Relaxed structures from a DFT study of a free-standing (010) film of 6 cation layers cut from monoclinic (P21/c) Hf0.5Zr0.5O2; Hf and Zr in alternate planes, with 2 × (O replaced by 2 F) on each face per 27 Å² cell

They can include metastable forms, forms that only their symmetry keeps from distorting, and reference structures, such as a clean host or a free molecule. Many lattices were held, and may come from another functional. Learned potentials proposed many of the starting structures, and made any amorphous part.

A film (8 F, 6 Hf, 20 O and 6 Zr atoms), relaxed in r2SCAN+rVV10:
40
Lattice="5.1073 0 0 0.8419 5.2008 0 0 0 30.3" pbc="T T F"
F 0.552 0.847 6.98
F 3.239 2.53 7.531
F 3.817 5.149 7.587
F 0.89 3.445 7.899
Zr 1.649 1.477 8.379
Hf 4.246 3.694 8.955
O 5.047 1.793 9.524
O 2.269 0.106 9.939
O 2.724 2.731 10.056
O 5.438 4.375 10.444
Zr 3.867 1.11 11.064
Hf 2.068 4.13 11.519
O 0.502 0.847 12.121
O 3.215 2.523 12.564
O 3.636 5.102 12.637
O 0.905 3.46 13.052
Zr 1.645 1.526 13.681
Hf 4.276 3.701 14.116
O 4.997 1.782 14.72
O 2.29 0.105 15.161
O 2.711 2.726 15.255
O 5.442 4.372 15.654
Zr 3.858 1.102 16.288
Hf 2.071 4.127 16.721
O 0.503 0.846 17.33
O 3.215 2.523 17.778
O 3.635 5.103 17.85
O 0.897 3.453 18.247
Zr 1.643 1.533 18.885
Hf 4.287 3.716 19.337
O 5.007 1.806 19.961
O 2.307 0.123 20.361
O 2.701 2.736 20.465
O 5.493 4.412 20.829
Zr 3.83 1.097 21.468
Hf 2.075 4.078 21.995
F 0.496 0.803 22.512
F 3.321 2.546 22.84
F 3.651 5.08 22.874
F 0.904 3.407 23.32
